Relaxed surfaces of RuOs2Re2 (Ama2)

Miller indices refer to the conventional cell with roughly a = 4.3 Å, b = 4.8 Å, c = 13.7 Å. A slab's termination, or an adsorbate's site, needn't be the most stable one. Unless it was free, the lattice is the bulk crystal's, which may come from another functional.

A (100) slab (8 Os, 8 Re and 4 Ru atoms), relaxed in RPBE:
20
Lattice="4.7981 0 0 2.3991 6.9315 0 0 0 21.0907" pbc="T T F"
Ru 1.59 0.003 7.315
Os 1.58 2.788 7.317
Re 3.999 4.188 7.342
Os 6.392 5.556 7.339
Re 4.006 1.387 7.351
Ru 3.205 0.013 9.424
Re 0.791 1.402 9.401
Os 3.225 2.78 9.402
Re 5.595 4.176 9.406
Os 3.19 5.552 9.412
Ru 1.593 0.013 11.666
Re 4.007 1.402 11.69
Os 1.573 2.78 11.689
Re 4.001 4.176 11.684
Os 6.406 5.552 11.678
Re 0.792 1.387 13.74
Re 5.598 4.188 13.748
Ru 3.208 0.003 13.776
Os 3.218 2.788 13.774
Os 3.204 5.556 13.751

A (100) slab with H added as an adsorbate (1 H, 16 Os, 16 Re and 8 Ru atoms), relaxed in RPBE with the first 20 atoms held:
41
Lattice="2.3991 6.9315 0 -9.5962 0 0 0 0 21.0907" pbc="T T F"
Ru -8.006 0.003 6.065
Ru -3.208 0.003 6.065
Re -5.591 1.387 6.101
Re -0.792 1.387 6.101
Os -8.017 2.788 6.067
Os -3.218 2.788 6.067
Re -5.598 4.188 6.092
Re -0.8 4.188 6.092
Os -3.204 5.556 6.089
Os 1.594 5.556 6.089
Ru -6.392 0.013 8.174
Ru -1.593 0.013 8.174
Re -8.805 1.402 8.151
Re -4.007 1.402 8.151
Os -6.371 2.78 8.152
Os -1.573 2.78 8.152
Re -4.001 4.176 8.156
Re 0.797 4.176 8.156
Os -6.406 5.552 8.162
Os -1.608 5.552 8.162
Ru -8.001 0.01 10.409
Ru -3.204 0.015 10.411
Re -5.592 1.405 10.426
Re -0.799 1.406 10.43
Os -8.031 2.78 10.429
Os -3.234 2.785 10.426
Re -5.604 4.177 10.427
Re -0.8 4.181 10.418
Os -3.193 5.559 10.422
Os 1.601 5.557 10.418
Ru -1.616 0.01 12.521
Re -8.827 1.424 12.503
Re -4.018 1.39 12.482
Os -6.376 2.803 12.516
Os -1.571 2.789 12.517
Re -3.996 4.183 12.489
Re 0.803 4.183 12.488
Os -6.422 5.531 12.534
Os -1.603 5.554 12.492
Ru -6.354 0.013 12.552
H -5.662 6.88 13.575

A (100) slab with H added as an adsorbate (1 H, 16 Os, 16 Re and 8 Ru atoms), relaxed in RPBE with the first 20 atoms held:
41
Lattice="2.3991 6.9315 0 -9.5962 0 0 0 0 21.0907" pbc="T T F"
Ru -8.006 0.003 6.065
Ru -3.208 0.003 6.065
Re -5.591 1.387 6.101
Re -0.792 1.387 6.101
Os -8.017 2.788 6.067
Os -3.218 2.788 6.067
Re -5.598 4.188 6.092
Re -0.8 4.188 6.092
Os -3.204 5.556 6.089
Os 1.594 5.556 6.089
Ru -6.392 0.013 8.174
Ru -1.593 0.013 8.174
Re -8.805 1.402 8.151
Re -4.007 1.402 8.151
Os -6.371 2.78 8.152
Os -1.573 2.78 8.152
Re -4.001 4.176 8.156
Re 0.797 4.176 8.156
Os -6.406 5.552 8.162
Os -1.608 5.552 8.162
Ru -8.004 0.013 10.402
Ru -3.205 0.015 10.404
Re -5.597 1.404 10.444
Re -0.792 1.407 10.434
Os -8.028 2.784 10.431
Os -3.231 2.782 10.431
Re -5.601 4.18 10.424
Re -0.801 4.181 10.427
Os -3.194 5.555 10.419
Os 1.601 5.56 10.414
Ru -1.6 0.003 12.518
Re -8.822 1.39 12.485
Re -3.989 1.389 12.509
Os -1.588 2.788 12.517
Re -3.999 4.202 12.487
Re 0.808 4.189 12.489
Os -1.596 5.549 12.498
Os -6.399 5.552 12.489
Ru -3.991 6.919 12.549
Os -6.388 2.81 12.553
H -5.594 1.491 13.623

A (100) slab with H added as an adsorbate (1 H, 16 Os, 16 Re and 8 Ru atoms), relaxed in RPBE with the first 20 atoms held:
41
Lattice="2.3991 6.9315 0 -9.5962 0 0 0 0 21.0907" pbc="T T F"
Ru -8.006 0.003 6.065
Ru -3.208 0.003 6.065
Re -5.591 1.387 6.101
Re -0.792 1.387 6.101
Os -8.017 2.788 6.067
Os -3.218 2.788 6.067
Re -5.598 4.188 6.092
Re -0.8 4.188 6.092
Os -3.204 5.556 6.089
Os 1.594 5.556 6.089
Ru -6.392 0.013 8.174
Ru -1.593 0.013 8.174
Re -8.805 1.402 8.151
Re -4.007 1.402 8.151
Os -6.371 2.78 8.152
Os -1.573 2.78 8.152
Re -4.001 4.176 8.156
Re 0.797 4.176 8.156
Os -6.406 5.552 8.162
Os -1.608 5.552 8.162
Ru -8.002 0.01 10.402
Ru -3.21 0.014 10.405
Re -5.594 1.409 10.428
Re -0.796 1.404 10.427
Os -8.032 2.778 10.43
Os -3.232 2.785 10.424
Re -5.598 4.178 10.426
Re -0.801 4.179 10.421
Os -3.193 5.557 10.422
Os 1.606 5.56 10.427
Ru -6.395 0.002 12.517
Ru -1.62 0.02 12.547
Re -8.812 1.408 12.481
Re -4.005 1.392 12.479
Os -6.372 2.779 12.519
Os -1.568 2.786 12.512
Re -4.007 4.19 12.488
Re 0.782 4.169 12.512
Os -6.372 5.548 12.53
Os -1.612 5.559 12.496
H 1.691 5.546 13.604

A (100) slab with N added as an adsorbate (1 N, 16 Os, 16 Re and 8 Ru atoms), relaxed in RPBE with the first 20 atoms held:
41
Lattice="2.3991 6.9315 0 -9.5962 0 0 0 0 21.0907" pbc="T T F"
Ru -8.006 0.003 6.065
Ru -3.208 0.003 6.065
Re -5.591 1.387 6.101
Re -0.792 1.387 6.101
Os -8.017 2.788 6.067
Os -3.218 2.788 6.067
Re -5.598 4.188 6.092
Re -0.8 4.188 6.092
Os -3.204 5.556 6.089
Os 1.594 5.556 6.089
Ru -6.392 0.013 8.174
Ru -1.593 0.013 8.174
Re -8.805 1.402 8.151
Re -4.007 1.402 8.151
Os -6.371 2.78 8.152
Os -1.573 2.78 8.152
Re -4.001 4.176 8.156
Re 0.797 4.176 8.156
Os -6.406 5.552 8.162
Os -1.608 5.552 8.162
Ru -8 0.012 10.417
Ru -3.205 0.013 10.41
Re -5.591 1.408 10.425
Re -0.792 1.412 10.413
Os -8.027 2.792 10.44
Os -3.233 2.775 10.428
Re -5.596 4.191 10.415
Re -0.811 4.171 10.421
Os -3.202 5.572 10.422
Os 1.605 5.552 10.428
Ru -1.591 0.012 12.513
Ru -6.358 0.083 12.519
Re -3.975 1.328 12.477
Re -8.816 1.392 12.481
Os -1.575 2.765 12.523
Re -3.932 4.181 12.534
Re 0.708 4.192 12.496
Os -6.431 5.625 12.549
Os -1.604 5.572 12.493
Os -6.418 2.768 12.564
N -5.569 4.221 13.615

A (100) slab with N added as an adsorbate (1 N, 16 Os, 16 Re and 8 Ru atoms), relaxed in RPBE with the first 20 atoms held:
41
Lattice="2.3991 6.9315 0 -9.5962 0 0 0 0 21.0907" pbc="T T F"
Ru -8.006 0.003 6.065
Ru -3.208 0.003 6.065
Re -5.591 1.387 6.101
Re -0.792 1.387 6.101
Os -8.017 2.788 6.067
Os -3.218 2.788 6.067
Re -5.598 4.188 6.092
Re -0.8 4.188 6.092
Os -3.204 5.556 6.089
Os 1.594 5.556 6.089
Ru -6.392 0.013 8.174
Ru -1.593 0.013 8.174
Re -8.805 1.402 8.151
Re -4.007 1.402 8.151
Os -6.371 2.78 8.152
Os -1.573 2.78 8.152
Re -4.001 4.176 8.156
Re 0.797 4.176 8.156
Os -6.406 5.552 8.162
Os -1.608 5.552 8.162
Ru -8.006 0.012 10.415
Ru -3.208 0.005 10.414
Re -5.592 1.399 10.407
Re -0.805 1.4 10.425
Os -8.023 2.772 10.444
Os -3.231 2.789 10.425
Re -5.597 4.179 10.406
Re -0.799 4.172 10.43
Os -3.189 5.565 10.435
Os 1.605 5.553 10.408
Re -8.893 1.386 12.488
Re -3.939 1.386 12.529
Os -1.587 2.789 12.525
Re -3.972 4.247 12.481
Re 0.8 4.189 12.496
Os -6.388 5.54 12.487
Os -1.57 5.488 12.504
Ru 0.813 6.909 12.521
Os -6.411 2.825 12.564
Ru -4.04 6.914 12.579
N -5.542 1.41 13.613

A (100) slab with N added as an adsorbate (1 N, 16 Os, 16 Re and 8 Ru atoms), relaxed in RPBE with the first 20 atoms held:
41
Lattice="2.3991 6.9315 0 -9.5962 0 0 0 0 21.0907" pbc="T T F"
Ru -8.006 0.003 6.065
Ru -3.208 0.003 6.065
Re -5.591 1.387 6.101
Re -0.792 1.387 6.101
Os -8.017 2.788 6.067
Os -3.218 2.788 6.067
Re -5.598 4.188 6.092
Re -0.8 4.188 6.092
Os -3.204 5.556 6.089
Os 1.594 5.556 6.089
Ru -6.392 0.013 8.174
Ru -1.593 0.013 8.174
Re -8.805 1.402 8.151
Re -4.007 1.402 8.151
Os -6.371 2.78 8.152
Os -1.573 2.78 8.152
Re -4.001 4.176 8.156
Re 0.797 4.176 8.156
Os -6.406 5.552 8.162
Os -1.608 5.552 8.162
Ru -8.005 0.017 10.418
Ru -3.199 0.013 10.394
Re -5.593 1.401 10.438
Re -0.803 1.414 10.426
Os -8.014 2.782 10.419
Os -3.235 2.781 10.413
Re -5.6 4.184 10.425
Re -0.801 4.169 10.432
Os -3.191 5.549 10.419
Os 1.615 5.555 10.415
Ru -1.579 0.011 12.521
Re -8.836 1.342 12.528
Re -3.998 1.376 12.48
Os -1.673 2.789 12.511
Re -4.006 4.194 12.491
Re 0.787 4.247 12.538
Os -6.355 5.616 12.496
Os -1.591 5.557 12.494
Ru -3.955 6.878 12.52
Os -6.311 2.784 12.563
N -8.026 2.774 13.6
